Relaxed structures from a DFT study of these cases:
- MoF6 adsorbed on a full inhibitor layer of butanethiol (bound by BuSH → C4H9S* + ½ H2; 5.6 per nm²) on bare TiN(100)
- the reaction [C4H9S]* + MoF6 → F* + [C4H9S]MoF5* at a full inhibitor layer of butanethiol (bound by BuSH → C4H9S* + ½ H2; 5.6 per nm²) on bare TiN(100)
- MoF6 adsorbed on a full inhibitor layer of butanethiol (bound by BuSH → C4H9S* + ½ H2; 5.6 per nm²), less one molecule per cell, on bare TiN(100)
- the reaction [C4H9S]* + MoF6 → F* + [C4H9S]MoF5 at a full inhibitor layer of butanethiol (bound by BuSH → C4H9S* + ½ H2; 5.6 per nm²), less one molecule per cell, on bare TiN(100)
- the reaction MoF6 → MoF6* (between the inhibitors) at a full inhibitor layer of butanethiol (bound by BuSH → C4H9S* + ½ H2; 5.6 per nm²), less one molecule per cell, on bare TiN(100)

They can include metastable forms and reference structures, such as a clean host or a free molecule. Learned potentials proposed many of the starting structures, and made any amorphous part.

A slab (C36F6H81MoN80S9Ti80, net moment 1.8 μB), relaxed in r2SCAN+rVV10 with the first 80 atoms held:
293
Lattice="13.3585 0 0 0 13.3585 0 0 0 30" pbc="T T F"
N 0 0 6
N 6.679 0 6
Ti 4.676 0.668 6
Ti 11.355 0.668 6
N 2.672 1.336 6
N 9.351 1.336 6
Ti 0.668 2.004 6
Ti 7.347 2.004 6
N 5.343 2.672 6
N 12.023 2.672 6
Ti 3.34 3.34 6
Ti 10.019 3.34 6
N 1.336 4.008 6
N 8.015 4.008 6
Ti 6.011 4.676 6
Ti 12.691 4.676 6
N 4.008 5.343 6
N 10.687 5.343 6
Ti 2.004 6.011 6
Ti 8.683 6.011 6
N 0 6.679 6
N 6.679 6.679 6
Ti 4.676 7.347 6
Ti 11.355 7.347 6
N 2.672 8.015 6
N 9.351 8.015 6
Ti 0.668 8.683 6
Ti 7.347 8.683 6
N 5.343 9.351 6
N 12.023 9.351 6
Ti 3.34 10.019 6
Ti 10.019 10.019 6
N 1.336 10.687 6
N 8.015 10.687 6
Ti 6.011 11.355 6
Ti 12.691 11.355 6
N 4.008 12.023 6
N 10.687 12.023 6
Ti 2.004 12.691 6
Ti 8.683 12.691 6
Ti 0 0 8.112
Ti 6.679 0 8.112
N 4.676 0.668 8.112
N 11.355 0.668 8.112
Ti 2.672 1.336 8.112
Ti 9.351 1.336 8.112
N 0.668 2.004 8.112
N 7.347 2.004 8.112
Ti 5.343 2.672 8.112
Ti 12.023 2.672 8.112
N 3.34 3.34 8.112
N 10.019 3.34 8.112
Ti 1.336 4.008 8.112
Ti 8.015 4.008 8.112
N 6.011 4.676 8.112
N 12.691 4.676 8.112
Ti 4.008 5.343 8.112
Ti 10.687 5.343 8.112
N 2.004 6.011 8.112
N 8.683 6.011 8.112
Ti 0 6.679 8.112
Ti 6.679 6.679 8.112
N 4.676 7.347 8.112
N 11.355 7.347 8.112
Ti 2.672 8.015 8.112
Ti 9.351 8.015 8.112
N 0.668 8.683 8.112
N 7.347 8.683 8.112
Ti 5.343 9.351 8.112
Ti 12.023 9.351 8.112
N 3.34 10.019 8.112
N 10.019 10.019 8.112
Ti 1.336 10.687 8.112
Ti 8.015 10.687 8.112
N 6.011 11.355 8.112
N 12.691 11.355 8.112
Ti 4.008 12.023 8.112
Ti 10.687 12.023 8.112
N 2.004 12.691 8.112
N 8.683 12.691 8.112
Ti 4.671 0.659 10.227
Ti 11.377 0.68 10.229
Ti 0.665 2.002 10.229
Ti 7.355 2.008 10.223
Ti 3.341 3.342 10.23
Ti 10.01 3.331 10.242
Ti 5.991 4.666 10.244
Ti 12.695 4.681 10.219
Ti 1.991 6.01 10.227
Ti 8.69 6.015 10.22
Ti 4.682 7.347 10.226
Ti 11.335 7.342 10.231
Ti 0.679 8.692 10.219
Ti 7.331 8.674 10.235
Ti 3.328 10.007 10.23
Ti 10.03 10.026 10.219
Ti 6.027 11.36 10.219
Ti 12.681 11.353 10.237
Ti 2.014 12.69 10.216
Ti 8.673 12.686 10.234
N 6.678 0.006 10.263
N 2.673 1.339 10.254
N 9.359 1.326 10.274
N 5.342 2.662 10.28
N 12.021 2.683 10.281
N 1.338 4.005 10.254
N 8.006 4.015 10.268
N 3.997 5.346 10.279
N 10.686 5.334 10.266
N 6.678 6.666 10.27
N 13.348 6.691 10.263
N 2.674 8.006 10.266
N 9.341 8.024 10.265
N 12.025 9.343 10.266
N 5.337 9.357 10.267
N 1.331 10.694 10.262
N 8.02 10.676 10.267
N 4.015 12.008 10.265
N 10.684 12.034 10.265
N 0.01 13.352 10.282
N 7.403 2.036 12.241
N 12.734 4.72 12.241
N 8.738 6.044 12.247
N 6.076 11.384 12.247
N 2.067 12.702 12.228
N 4.633 0.625 12.278
N 11.435 0.712 12.253
N 0.659 1.997 12.303
N 3.353 3.343 12.349
N 9.946 3.302 12.289
N 5.93 4.637 12.3
N 1.931 5.997 12.268
N 11.277 7.316 12.285
N 4.733 7.374 12.256
N 7.273 8.648 12.291
N 0.727 8.715 12.253
N 3.27 9.982 12.288
N 10.079 10.051 12.252
N 12.618 11.323 12.287
N 8.615 12.658 12.29
Ti 6.679 0.021 12.395
Ti 2.686 1.328 12.368
Ti 9.37 1.31 12.379
Ti 5.346 2.643 12.379
Ti 12.023 2.71 12.416
Ti 1.337 4.017 12.371
Ti 8.001 4.029 12.379
Ti 10.687 5.327 12.386
Ti 3.989 5.359 12.392
Ti 6.684 6.657 12.38
Ti 13.338 6.71 12.37
Ti 2.684 7.995 12.386
Ti 9.336 8.039 12.374
Ti 12.031 9.332 12.372
Ti 5.336 9.369 12.379
Ti 1.329 10.698 12.385
Ti 8.029 10.669 12.372
Ti 4.03 11.994 12.37
Ti 10.689 12.035 12.377
Ti 0.025 13.343 12.405
F 2.602 1.303 14.313
F 1.301 3.91 14.311
S 10.35 0.033 14.478
S 6.422 1.379 14.526
S 11.507 4.144 14.506
S 7.6 5.458 14.497
S 3.566 6.833 14.516
S 12.92 8.105 14.494
S 8.925 9.451 14.498
S 4.941 10.796 14.491
S 0.95 12.035 14.48
H 9.315 3.246 14.917
F 0.092 1.697 15.08
H 10.741 7.276 15.137
H 5.451 4.586 15.195
H 1.376 6.1 15.233
H 6.742 8.651 15.161
H 2.773 9.996 15.19
H 12.133 11.243 15.178
H 8.221 12.587 15.294
C 10.231 3.331 15.512
H 4.416 0.5 15.554
H 10.608 2.322 15.683
F 3.381 3.274 15.71
C 6.407 4.779 15.692
C 2.337 6.249 15.73
C 11.691 7.437 15.658
C 7.698 8.802 15.674
C 3.73 10.168 15.694
C 13.097 11.399 15.675
C 9.214 12.73 15.732
Mo 1.67 2.469 15.781
C 5.448 0.64 15.881
H 6.809 3.814 16.008
H 12.059 6.457 15.972
H 8.057 7.818 15.985
H 4.1 9.196 16.026
H 0.1 10.419 15.993
H 9.595 11.744 16.007
H 2.691 5.277 16.065
H 5.874 13.006 16.054
H 5.784 6.651 16.543
H 11.071 9.305 16.527
H 7.106 10.679 16.537
H 3.143 12.072 16.51
H 12.517 13.288 16.52
H 1.77 8.146 16.573
H 8.657 1.225 16.66
H 9.68 5.055 16.699
C 9.947 4.003 16.847
C 9.167 0.297 16.94
C 6.227 5.709 16.883
C 2.195 7.195 16.91
C 11.512 8.358 16.855
C 7.54 9.73 16.87
C 3.576 11.13 16.863
C 12.979 12.354 16.856
H 4.977 2.427 16.953
F 2.049 1.175 17.109
C 5.514 1.496 17.138
F 0.917 3.553 17.121
H 10.188 0.574 17.225
H 0.622 12.622 17.203
H 6.555 1.767 17.348
H 9.053 3.517 17.264
H 7.212 5.952 17.302
H 3.186 7.418 17.32
H 12.496 8.596 17.275
H 8.53 9.962 17.277
H 4.567 11.37 17.263
H 9.664 7.478 17.525
H 11.922 4.518 17.556
H 4.38 4.828 17.555
H 0.337 6.347 17.586
H 5.687 8.885 17.566
H 1.719 10.318 17.58
H 11.175 11.506 17.678
H 11.494 2.852 17.799
C 11.09 3.87 17.849
H 7.456 12.725 17.848
C 10.651 7.719 17.937
C 5.359 5.087 17.973
C 1.32 6.589 18.004
C 6.679 9.118 17.969
C 2.713 10.55 17.978
C 12.187 11.76 18.014
H 3.943 0.373 18.063
C 8.469 13.02 18.136
H 11.103 6.764 18.223
C 4.907 0.794 18.349
H 5.811 4.143 18.289
H 1.745 5.63 18.315
H 7.114 8.16 18.271
H 3.138 9.594 18.302
H 12.647 10.814 18.323
H 8.989 12.093 18.405
H 5.544 13.312 18.647
H 11.684 0.308 18.92
H 4.725 6.943 18.913
H 0.733 8.467 18.934
H 10.051 9.563 18.918
H 6.082 10.975 18.927
H 2.167 12.448 18.883
H 7.914 1.525 19.099
C 5.187 5.991 19.186
C 1.163 7.502 19.213
C 10.499 8.599 19.171
C 6.54 10.018 19.189
C 2.582 11.481 19.176
C 12.12 12.706 19.205
C 8.42 0.587 19.343
H 4.003 2.53 19.266
C 10.649 4.17 19.275
H 10.187 5.158 19.353
C 4.701 1.732 19.53
H 9.909 3.44 19.612
H 6.151 6.216 19.649
H 11.471 8.8 19.628
H 7.516 10.231 19.633
H 3.556 11.668 19.634
H 13.12 12.909 19.595
H 9.427 0.834 19.686
H 2.13 7.701 19.684
H 5.639 2.197 19.847
H 4.556 5.519 19.942
H 9.867 8.124 19.924
H 1.931 11.049 19.94
H 11.491 4.14 19.968
H 0.514 7.051 19.967
H 5.919 9.551 19.956
H 11.518 12.29 20.017
H 7.884 0.129 20.177
H 4.288 1.2 20.39

A slab (C36F6H81MoN80S9Ti80), relaxed in r2SCAN+rVV10 with the first 80 atoms held:
293
Lattice="13.3585 0 0 0 13.3585 0 0 0 30" pbc="T T F"
N 0 0 6
N 6.679 0 6
Ti 4.676 0.668 6
Ti 11.355 0.668 6
N 2.672 1.336 6
N 9.351 1.336 6
Ti 0.668 2.004 6
Ti 7.347 2.004 6
N 5.343 2.672 6
N 12.023 2.672 6
Ti 3.34 3.34 6
Ti 10.019 3.34 6
N 1.336 4.008 6
N 8.015 4.008 6
Ti 6.011 4.676 6
Ti 12.691 4.676 6
N 4.008 5.343 6
N 10.687 5.343 6
Ti 2.004 6.011 6
Ti 8.683 6.011 6
N 0 6.679 6
N 6.679 6.679 6
Ti 4.676 7.347 6
Ti 11.355 7.347 6
N 2.672 8.015 6
N 9.351 8.015 6
Ti 0.668 8.683 6
Ti 7.347 8.683 6
N 5.343 9.351 6
N 12.023 9.351 6
Ti 3.34 10.019 6
Ti 10.019 10.019 6
N 1.336 10.687 6
N 8.015 10.687 6
Ti 6.011 11.355 6
Ti 12.691 11.355 6
N 4.008 12.023 6
N 10.687 12.023 6
Ti 2.004 12.691 6
Ti 8.683 12.691 6
Ti 0 0 8.112
Ti 6.679 0 8.112
N 4.676 0.668 8.112
N 11.355 0.668 8.112
Ti 2.672 1.336 8.112
Ti 9.351 1.336 8.112
N 0.668 2.004 8.112
N 7.347 2.004 8.112
Ti 5.343 2.672 8.112
Ti 12.023 2.672 8.112
N 3.34 3.34 8.112
N 10.019 3.34 8.112
Ti 1.336 4.008 8.112
Ti 8.015 4.008 8.112
N 6.011 4.676 8.112
N 12.691 4.676 8.112
Ti 4.008 5.343 8.112
Ti 10.687 5.343 8.112
N 2.004 6.011 8.112
N 8.683 6.011 8.112
Ti 0 6.679 8.112
Ti 6.679 6.679 8.112
N 4.676 7.347 8.112
N 11.355 7.347 8.112
Ti 2.672 8.015 8.112
Ti 9.351 8.015 8.112
N 0.668 8.683 8.112
N 7.347 8.683 8.112
Ti 5.343 9.351 8.112
Ti 12.023 9.351 8.112
N 3.34 10.019 8.112
N 10.019 10.019 8.112
Ti 1.336 10.687 8.112
Ti 8.015 10.687 8.112
N 6.011 11.355 8.112
N 12.691 11.355 8.112
Ti 4.008 12.023 8.112
Ti 10.687 12.023 8.112
N 2.004 12.691 8.112
N 8.683 12.691 8.112
Ti 4.656 0.659 10.242
Ti 11.367 0.67 10.225
Ti 0.664 2.013 10.228
Ti 7.36 2.009 10.228
N 12.018 2.677 10.245
Ti 3.336 3.339 10.23
Ti 10.013 3.318 10.243
N 1.339 4.005 10.248
Ti 5.999 4.656 10.242
Ti 12.707 4.67 10.206
N 10.686 5.341 10.237
Ti 1.992 6 10.216
Ti 8.67 6.023 10.203
N 13.35 6.685 10.25
Ti 4.691 7.35 10.227
Ti 11.348 7.368 10.216
Ti 0.686 8.693 10.222
Ti 7.337 8.676 10.229
Ti 3.312 10.013 10.242
Ti 10.034 10.035 10.219
Ti 12.713 11.344 10.249
Ti 6.019 11.351 10.22
Ti 1.999 12.675 10.237
Ti 8.676 12.691 10.245
N 6.673 0.007 10.266
N 2.666 1.332 10.269
N 9.358 1.325 10.276
N 5.34 2.657 10.278
N 8.014 4.011 10.268
N 4.003 5.344 10.272
N 6.677 6.665 10.268
N 2.68 8 10.277
N 9.345 8.029 10.253
N 5.336 9.354 10.266
N 12.033 9.351 10.272
N 1.335 10.688 10.251
N 8.022 10.678 10.273
N 4.007 12.008 10.278
N 10.694 12.029 10.272
N 0.005 13.356 10.259
N 11.4 0.692 12.243
Ti 10.676 5.356 12.218
N 1.935 5.995 12.245
N 8.734 6.049 12.23
N 0.717 8.681 12.232
N 10.085 10.053 12.248
N 6.06 11.384 12.233
N 4.601 0.619 12.286
N 0.658 2.023 12.252
N 7.416 2.035 12.253
N 3.365 3.345 12.337
N 5.943 4.636 12.306
N 12.683 4.708 12.314
N 11.277 7.328 12.258
N 4.741 7.375 12.25
N 7.29 8.648 12.293
N 3.293 9.977 12.31
N 2.015 12.685 12.314
N 8.608 12.653 12.29
Ti 0.009 0.005 12.354
Ti 6.672 0.017 12.376
Ti 2.66 1.338 12.394
Ti 9.377 1.299 12.39
Ti 5.344 2.642 12.382
Ti 12.013 2.703 12.36
N 10.013 3.343 12.4
Ti 1.328 4.025 12.439
Ti 8.024 4.011 12.381
Ti 4.005 5.346 12.382
Ti 6.704 6.642 12.371
Ti 13.345 6.673 12.364
Ti 2.691 7.986 12.383
Ti 9.343 8.044 12.37
Ti 12.042 9.3 12.354
Ti 5.358 9.356 12.405
Ti 8.031 10.66 12.374
N 12.686 11.351 12.378
Ti 4.013 11.982 12.352
Ti 10.688 12.037 12.396
Ti 1.322 10.679 12.564
F 1.405 3.976 14.247
F 0.096 0.268 14.321
F 2.322 1.553 14.336
S 6.271 1.394 14.486
S 7.687 5.36 14.513
S 3.655 6.724 14.506
S 12.977 7.799 14.502
S 9.06 9.33 14.514
S 5.224 10.644 14.546
S 10.219 13.321 14.514
S 12.284 2.916 14.891
S 1.313 10.641 14.871
H 10.827 6.824 15.071
H 8.026 12.457 15.094
H 4.16 0.418 15.187
H 5.544 4.498 15.207
H 12.692 11.944 15.248
H 9.935 2.922 15.251
H 1.529 5.901 15.271
H 6.977 8.389 15.286
H 12.358 10.211 15.328
C 11.784 6.968 15.593
H 3.434 9.401 15.573
C 13.051 10.996 15.641
C 8.967 12.616 15.634
C 5.098 0.68 15.681
Mo 0.735 1.611 15.721
C 6.503 4.668 15.709
C 2.501 6.045 15.74
C 7.951 8.584 15.75
H 12.195 5.982 15.832
C 10.786 2.803 15.927
C 4.361 9.843 15.935
H 9.346 11.636 15.927
H 6.892 3.691 16.005
H 2.873 5.055 16.015
H 8.382 7.615 16.007
H 5.555 13.108 16.023
F 1.635 0.041 16.309
H 10.783 1.783 16.299
H 5.003 9.021 16.265
H 8.315 1.094 16.545
H 4.266 2.486 16.5
H 11.118 8.761 16.549
H 5.853 6.51 16.594
F 1.694 2.842 16.671
H 10.498 4.79 16.694
H 1.896 7.884 16.654
H 7.242 10.363 16.714
H 3.467 11.642 16.684
C 4.868 1.637 16.843
C 11.605 7.825 16.842
C 8.761 0.144 16.855
C 6.339 5.582 16.913
F 12.81 1.067 16.99
C 2.37 6.943 16.955
C 7.819 9.472 16.979
C 10.713 3.792 17.077
C 4.088 10.823 17.062
H 5.832 2.046 17.163
H 12.597 8.095 17.219
C 13.136 11.063 17.156
H 11.476 12.403 17.234
H 9.736 0.377 17.293
H 7.33 5.858 17.291
H 3.359 7.2 17.35
H 8.814 9.823 17.274
H 5.031 11.268 17.403
H 0.539 11.792 17.442
H 8.675 3.252 17.509
H 11.034 10.726 17.503
H 6.935 12.562 17.516
H 11.677 3.838 17.598
H 0.572 5.972 17.627
H 9.826 6.876 17.589
H 0.083 10.094 17.567
H 3.258 0.506 17.704
H 4.559 4.624 17.657
C 11.79 11.485 17.738
H 6.198 8.367 17.871
H 2.447 9.717 17.872
C 7.907 12.847 17.933
C 4.193 0.962 18.032
C 5.542 4.926 18.033
C 1.543 6.266 18.045
C 10.816 7.163 17.96
C 9.621 3.355 18.055
C 7.177 8.758 18.164
C 3.38 10.156 18.236
H 8.387 11.915 18.246
H 6.048 4 18.328
H 2.035 5.333 18.342
H 11.313 6.233 18.252
H 4.83 0.142 18.38
H 9.869 2.354 18.418
H 7.782 7.883 18.425
H 3.989 9.321 18.607
H 7.231 1.329 18.87
H 3.278 2.742 18.863
H 9.047 5.261 18.938
H 10.178 9.001 18.929
H 4.836 6.734 19.012
H 0.825 8.083 18.994
H 2.455 11.947 19.023
C 7.702 0.383 19.148
C 3.922 1.919 19.185
C 9.417 4.281 19.246
C 10.672 8.06 19.181
H 6.394 10.518 19.166
C 11.845 11.724 19.239
C 5.375 5.815 19.257
C 1.337 7.155 19.264
C 7.017 9.648 19.388
C 3.078 11.121 19.373
H 12.535 12.538 19.47
H 8.657 0.617 19.626
H 4.848 2.35 19.574
H 11.652 8.306 19.598
H 10.863 11.992 19.638
H 6.345 6.102 19.671
H 2.294 7.432 19.713
H 7.985 10.015 19.741
H 10.35 4.436 19.793
H 12.188 10.833 19.772
H 3.996 11.551 19.784
H 8.69 3.857 19.942
H 7.066 13.259 19.893
H 3.421 1.407 20.009
H 4.814 5.302 20.041
H 0.74 6.653 20.029
H 10.088 7.575 19.966
H 6.547 9.104 20.211
H 2.549 10.621 20.187

A slab (C36F6H81MoN80S9Ti80, net moment 1.9 μB), relaxed in r2SCAN+rVV10 with the first 80 atoms held:
293
Lattice="13.3585 0 0 0 13.3585 0 0 0 30" pbc="T T F"
N 0 0 6
N 6.679 0 6
Ti 4.676 0.668 6
Ti 11.355 0.668 6
N 2.672 1.336 6
N 9.351 1.336 6
Ti 0.668 2.004 6
Ti 7.347 2.004 6
N 5.343 2.672 6
N 12.023 2.672 6
Ti 3.34 3.34 6
Ti 10.019 3.34 6
N 1.336 4.008 6
N 8.015 4.008 6
Ti 6.011 4.676 6
Ti 12.691 4.676 6
N 4.008 5.343 6
N 10.687 5.343 6
Ti 2.004 6.011 6
Ti 8.683 6.011 6
N 0 6.679 6
N 6.679 6.679 6
Ti 4.676 7.347 6
Ti 11.355 7.347 6
N 2.672 8.015 6
N 9.351 8.015 6
Ti 0.668 8.683 6
Ti 7.347 8.683 6
N 5.343 9.351 6
N 12.023 9.351 6
Ti 3.34 10.019 6
Ti 10.019 10.019 6
N 1.336 10.687 6
N 8.015 10.687 6
Ti 6.011 11.355 6
Ti 12.691 11.355 6
N 4.008 12.023 6
N 10.687 12.023 6
Ti 2.004 12.691 6
Ti 8.683 12.691 6
Ti 0 0 8.112
Ti 6.679 0 8.112
N 4.676 0.668 8.112
N 11.355 0.668 8.112
Ti 2.672 1.336 8.112
Ti 9.351 1.336 8.112
N 0.668 2.004 8.112
N 7.347 2.004 8.112
Ti 5.343 2.672 8.112
Ti 12.023 2.672 8.112
N 3.34 3.34 8.112
N 10.019 3.34 8.112
Ti 1.336 4.008 8.112
Ti 8.015 4.008 8.112
N 6.011 4.676 8.112
N 12.691 4.676 8.112
Ti 4.008 5.343 8.112
Ti 10.687 5.343 8.112
N 2.004 6.011 8.112
N 8.683 6.011 8.112
Ti 0 6.679 8.112
Ti 6.679 6.679 8.112
N 4.676 7.347 8.112
N 11.355 7.347 8.112
Ti 2.672 8.015 8.112
Ti 9.351 8.015 8.112
N 0.668 8.683 8.112
N 7.347 8.683 8.112
Ti 5.343 9.351 8.112
Ti 12.023 9.351 8.112
N 3.34 10.019 8.112
N 10.019 10.019 8.112
Ti 1.336 10.687 8.112
Ti 8.015 10.687 8.112
N 6.011 11.355 8.112
N 12.691 11.355 8.112
Ti 4.008 12.023 8.112
Ti 10.687 12.023 8.112
N 2.004 12.691 8.112
N 8.683 12.691 8.112
Ti 4.662 0.657 10.232
Ti 11.368 0.672 10.222
Ti 0.66 2.007 10.222
Ti 7.359 2.009 10.226
N 12.018 2.679 10.246
Ti 3.339 3.342 10.23
Ti 10.013 3.318 10.237
Ti 5.998 4.658 10.242
Ti 12.705 4.673 10.21
N 10.684 5.343 10.236
Ti 1.991 6.003 10.225
Ti 8.67 6.024 10.206
Ti 4.692 7.35 10.229
Ti 11.35 7.367 10.22
Ti 0.686 8.695 10.225
Ti 7.337 8.676 10.228
Ti 3.312 10.01 10.24
Ti 10.034 10.035 10.22
N 1.334 10.69 10.25
Ti 6.021 11.349 10.218
Ti 12.711 11.346 10.248
Ti 1.995 12.675 10.229
Ti 8.676 12.69 10.246
N 6.675 0.006 10.264
N 2.668 1.331 10.261
N 9.358 1.325 10.277
N 5.342 2.658 10.277
N 1.338 4.003 10.258
N 8.013 4.013 10.268
N 4 5.345 10.274
N 6.677 6.665 10.268
N 13.351 6.686 10.256
N 2.679 8 10.277
N 9.346 8.029 10.255
N 5.336 9.353 10.265
N 12.034 9.352 10.275
N 8.023 10.679 10.275
N 4.007 12.007 10.276
N 10.694 12.031 10.275
N 0.004 13.356 10.267
N 11.398 0.702 12.235
N 0.661 2.017 12.236
Ti 10.68 5.358 12.224
N 8.733 6.049 12.234
N 0.719 8.689 12.233
N 10.089 10.056 12.248
N 6.059 11.383 12.235
N 4.608 0.616 12.275
N 7.415 2.036 12.251
N 3.364 3.346 12.336
N 5.939 4.634 12.3
N 12.689 4.709 12.297
N 1.924 5.978 12.269
N 11.276 7.328 12.262
N 4.742 7.374 12.253
N 7.289 8.646 12.29
N 3.295 9.979 12.307
Ti 4.019 11.976 12.344
N 2.015 12.692 12.298
N 8.607 12.653 12.294
Ti 0.008 0.029 12.4
Ti 6.672 0.016 12.38
Ti 2.683 1.323 12.383
Ti 9.37 1.297 12.394
Ti 5.346 2.643 12.378
Ti 11.985 2.711 12.377
N 10.004 3.344 12.387
Ti 1.321 4 12.39
Ti 8.025 4.014 12.38
Ti 3.996 5.344 12.388
Ti 6.703 6.641 12.377
Ti 13.345 6.672 12.374
Ti 2.688 7.991 12.382
Ti 9.341 8.042 12.373
Ti 12.04 9.303 12.367
Ti 5.359 9.352 12.41
Ti 8.028 10.662 12.377
N 12.688 11.359 12.386
Ti 10.693 12.038 12.399
Ti 1.324 10.695 12.562
F 0.041 0.425 14.292
F 2.499 1.487 14.299
F 1.328 3.669 14.302
S 6.289 1.375 14.487
S 7.651 5.369 14.508
S 3.614 6.71 14.488
S 12.947 7.884 14.487
S 9.056 9.339 14.507
S 10.238 13.336 14.509
S 5.236 10.61 14.554
S 12.131 3.224 14.849
S 1.393 10.724 14.863
H 5.488 4.515 15.15
H 1.452 5.88 15.145
H 10.781 6.97 15.084
H 8.062 12.446 15.115
H 4.213 0.356 15.232
H 9.813 2.861 15.255
H 6.98 8.395 15.292
H 12.825 12.083 15.28
H 12.441 10.356 15.381
Mo 0.845 1.942 15.585
C 11.744 7.095 15.597
H 3.446 9.368 15.582
C 9.007 12.618 15.644
C 5.156 0.633 15.706
C 6.435 4.681 15.674
C 2.408 6.011 15.656
C 7.958 8.584 15.748
C 13.161 11.126 15.669
H 12.129 6.1 15.838
C 10.696 2.868 15.902
H 2.759 5.016 15.933
C 4.383 9.792 15.94
H 9.403 11.644 15.933
H 6.812 3.704 15.98
H 8.39 7.611 15.992
H 5.643 13.07 16.031
H 5.019 8.958 16.25
F 1.593 0.385 16.341
H 10.846 1.868 16.296
H 4.325 2.429 16.547
H 5.784 6.533 16.541
H 8.333 1.084 16.566
H 10.283 4.856 16.611
H 1.795 7.851 16.577
H 11.122 8.904 16.567
F 1.867 3.068 16.721
H 7.271 10.361 16.731
H 3.514 11.586 16.731
C 11.598 7.958 16.846
C 8.805 0.143 16.868
C 4.931 1.579 16.876
C 6.245 5.596 16.873
C 2.247 6.898 16.878
F 12.962 1.66 17.005
C 10.541 3.878 17.026
C 7.842 9.463 16.984
C 4.134 10.756 17.087
H 5.898 1.982 17.2
H 12.599 8.21 17.214
C 13.3 11.206 17.179
H 9.782 0.398 17.287
H 7.228 5.855 17.285
H 3.232 7.135 17.295
H 8.843 9.803 17.274
H 11.785 12.702 17.34
H 5.084 11.191 17.42
H 0.76 11.886 17.428
H 8.517 3.291 17.468
H 0.409 5.983 17.527
H 11.178 11.061 17.54
H 11.497 3.983 17.552
H 4.417 4.681 17.562
H 9.814 7.027 17.601
H 0.191 10.223 17.595
H 7.008 12.526 17.556
H 3.312 0.453 17.717
C 12.009 11.732 17.797
C 1.392 6.226 17.949
H 6.221 8.36 17.877
H 2.498 9.644 17.904
C 9.462 3.427 18.008
C 5.4 4.951 17.965
C 10.812 7.293 17.965
C 7.981 12.826 17.958
C 4.252 0.892 18.056
H 1.84 5.264 18.218
H 11.296 6.35 18.237
C 7.201 8.746 18.169
H 5.869 4.008 18.263
C 3.441 10.071 18.259
H 8.484 11.902 18.259
H 4.884 0.064 18.399
H 9.735 2.44 18.393
H 7.804 7.867 18.425
H 4.05 9.226 18.603
H 8.901 5.356 18.843
H 7.284 1.289 18.917
H 3.332 2.662 18.889
H 4.739 6.778 18.941
H 0.778 8.06 18.942
H 10.229 9.137 18.956
H 2.548 11.857 19.102
C 7.78 0.351 19.181
C 3.979 1.843 19.213
C 9.246 4.376 19.179
C 5.232 5.835 19.192
C 1.23 7.095 19.189
C 10.699 8.18 19.197
H 6.432 10.508 19.178
C 12.105 11.89 19.307
C 7.049 9.632 19.397
C 3.168 11.016 19.421
H 8.737 0.602 19.645
H 4.904 2.273 19.607
H 6.201 6.079 19.636
H 2.2 7.301 19.65
H 11.687 8.396 19.61
H 12.878 12.618 19.565
H 10.171 4.525 19.74
H 11.161 12.238 19.735
H 8.018 9.99 19.752
H 12.361 10.943 19.79
H 4.098 11.427 19.824
H 8.497 3.979 19.868
H 0.6 6.612 19.938
H 7.165 13.21 19.933
H 3.478 1.326 20.034
H 4.628 5.338 19.954
H 10.106 7.704 19.981
H 6.574 9.088 20.216
H 2.649 10.504 20.234
